Relaxed structures: Na2IrF6

Hydrostatic pressure was applied to Na2IrF6. The atoms and the lattice relaxed at each pressure.

Na2IrF6 (P-31m), spin-polarized, relaxed in PBEsol (Quantum ESPRESSO):
{"group": "P-31m", "cell": {"a": 5.509, "c": 4.628}, "sites": [["F", "6k", 0, 0.2925, 0.2634], ["Ir", "1b", 0, 0, 0.5], ["Na", "2c", "1/3", "2/3", 0]]}

Na2IrF6 (P-31m), spin-polarized, relaxed in rev-vdW-DF2 (VASP):
{"group": "P-31m", "cell": {"a": 5.493, "c": 4.629}, "sites": [["F", "6k", 0, 0.2974, 0.2628], ["Ir", "1b", 0, 0, 0.5], ["Na", "2c", "1/3", "2/3", 0]]}

Na2IrF6 (P-31m), spin-polarized, relaxed in r2SCAN+rVV10 (our DFT code):
{"group": "P-31m", "cell": {"a": 5.408, "c": 4.598}, "sites": [["F", "6k", 0, 0.2975, 0.2619], ["Ir", "1b", 0, 0, 0.5], ["Na", "2c", "1/3", "2/3", 0]]}

Na2IrF6 (P-31m), spin-polarized, relaxed in LDA (SIESTA):
{"group": "P-31m", "cell": {"a": 5.436, "c": 4.294}, "sites": [["F", "6k", 0, 0.3003, 0.2604], ["Ir", "1b", 0, 0, 0.5], ["Na", "2c", "1/3", "2/3", 0]]}

Na2IrF6 (P-31m), at 5 GPa, spin-polarized, relaxed in PBEsol (Quantum ESPRESSO):
{"group": "P-31m", "cell": {"a": 5.366, "c": 4.454}, "sites": [["F", "6k", 0, 0.3025, 0.2634], ["Ir", "1b", 0, 0, 0.5], ["Na", "2c", "1/3", "2/3", 0]]}

Na2IrF6 (P-31m), at 5 GPa, spin-polarized, relaxed in rev-vdW-DF2 (VASP):
{"group": "P-31m", "cell": {"a": 5.358, "c": 4.467}, "sites": [["F", "6k", 0, 0.3067, 0.2631], ["Ir", "1b", 0, 0, 0.5], ["Na", "2c", "1/3", "2/3", 0]]}

Na2IrF6 (P-31m), at 5 GPa, spin-polarized, relaxed in r2SCAN+rVV10 (our DFT code):
{"group": "P-31m", "cell": {"a": 5.275, "c": 4.477}, "sites": [["F", "6k", 0, 0.3059, 0.262], ["Ir", "1b", 0, 0, 0.5], ["Na", "2c", "1/3", "2/3", 0]]}

Na2IrF6 (P-31m), at 5 GPa, spin-polarized, relaxed in LDA (SIESTA) (doubtful: it relaxed to a cell whose proportions differ from the given one's by over 8%):
{"group": "P-31m", "cell": {"a": 5.355, "c": 4.134}, "sites": [["F", "6k", 0, 0.3076, 0.2612], ["Ir", "1b", 0, 0, 0.5], ["Na", "2c", "1/3", "2/3", 0]]}

Na2IrF6 (P-31m), at 10 GPa, spin-polarized, relaxed in r2SCAN (our DFT code) (doubtful: the run may have ended in a false, metastable or unconverged electronic or spin state):
{"group": "P-31m", "cell": {"a": 5.258, "c": 4.288}, "sites": [["F", "6k", 0, 0.3119, 0.2651], ["Ir", "1b", 0, 0, 0.5], ["Na", "2c", "1/3", "2/3", 0]]}

Na2IrF6 (P-31m), at 10 GPa, spin-polarized, relaxed in PBEsol (Quantum ESPRESSO):
{"group": "P-31m", "cell": {"a": 5.308, "c": 4.27}, "sites": [["F", "6k", 0, 0.3092, 0.2644], ["Ir", "1b", 0, 0, 0.5], ["Na", "2c", "1/3", "2/3", 0]]}

Na2IrF6 (P-31m), at 10 GPa, spin-polarized, relaxed in rev-vdW-DF2 (VASP):
{"group": "P-31m", "cell": {"a": 5.3, "c": 4.293}, "sites": [["F", "6k", 0, 0.313, 0.264], ["Ir", "1b", 0, 0, 0.5], ["Na", "2c", "1/3", "2/3", 0]]}

Na2IrF6 (P-31m), at 10 GPa, spin-polarized, relaxed in r2SCAN+rVV10 (our DFT code) (doubtful: the run may have ended in a false, metastable or unconverged electronic or spin state):
{"group": "P-31m", "cell": {"a": 5.257, "c": 4.23}, "sites": [["F", "6k", 0, 0.3131, 0.2651], ["Ir", "1b", 0, 0, 0.5], ["Na", "2c", "1/3", "2/3", 0]]}

Na2IrF6 (P-31m), at 10 GPa, spin-polarized, relaxed in HSE06 (our DFT code):
{"group": "P-31m", "cell": {"a": 5.203, "c": 4.478}, "sites": [["F", "6k", 0, 0.3065, 0.2628], ["Ir", "1b", 0, 0, 0.5], ["Na", "2c", "1/3", "2/3", 0]]}

Na2IrF6 (P-31m), at 10 GPa, spin-polarized, relaxed in HISS (our DFT code):
{"group": "P-31m", "cell": {"a": 5.178, "c": 4.49}, "sites": [["F", "6k", 0, 0.3059, 0.2626], ["Ir", "1b", 0, 0, 0.5], ["Na", "2c", "1/3", "2/3", 0]]}

Na2IrF6 (P-31m), at 10 GPa, spin-polarized, relaxed in LDA (SIESTA) (doubtful: it relaxed to a cell whose proportions differ from the given one's by over 8%):
{"group": "P-31m", "cell": {"a": 5.332, "c": 3.949}, "sites": [["F", "6k", 0, 0.3125, 0.2623], ["Ir", "1b", 0, 0, 0.5], ["Na", "2c", "1/3", "2/3", 0]]}

Na2IrF6 (P-31m), at 15 GPa, spin-polarized, relaxed in r2SCAN (our DFT code) (doubtful):
{"group": "P-31m", "cell": {"a": 5.249, "c": 4.099}, "sites": [["F", "6k", 0, 0.3157, 0.2652], ["Ir", "1b", 0, 0, 0.5], ["Na", "2c", "1/3", "2/3", 0]]}

Na2IrF6 (P-31m), at 15 GPa, spin-polarized, relaxed in PBEsol (Quantum ESPRESSO):
{"group": "P-31m", "cell": {"a": 5.33, "c": 4.005}, "sites": [["F", "6k", 0, 0.3134, 0.265], ["Ir", "1b", 0, 0, 0.5], ["Na", "2c", "1/3", "2/3", 0]]}

Na2IrF6 (P-31m), at 15 GPa, spin-polarized, relaxed in rev-vdW-DF2 (VASP):
{"group": "P-31m", "cell": {"a": 5.317, "c": 4.045}, "sites": [["F", "6k", 0, 0.3169, 0.2645], ["Ir", "1b", 0, 0, 0.5], ["Na", "2c", "1/3", "2/3", 0]]}

Na2IrF6 (P-31m), at 15 GPa, spin-polarized, relaxed in r2SCAN+rVV10 (our DFT code) (doubtful: the run may have ended in a false, metastable or unconverged electronic or spin state):
{"group": "P-31m", "cell": {"a": 5.272, "c": 4.005}, "sites": [["F", "6k", 0, 0.3164, 0.265], ["Ir", "1b", 0, 0, 0.5], ["Na", "2c", "1/3", "2/3", 0]]}

Na2IrF6 (P-31m), at 15 GPa, spin-polarized, relaxed in LDA (SIESTA) (doubtful: it relaxed to a cell whose proportions differ from the given one's by over 8%):
{"group": "P-31m", "cell": {"a": 5.373, "c": 3.686}, "sites": [["F", "6k", 0, 0.3156, 0.2627], ["Ir", "1b", 0, 0, 0.5], ["Na", "2c", "1/3", "2/3", 0]]}
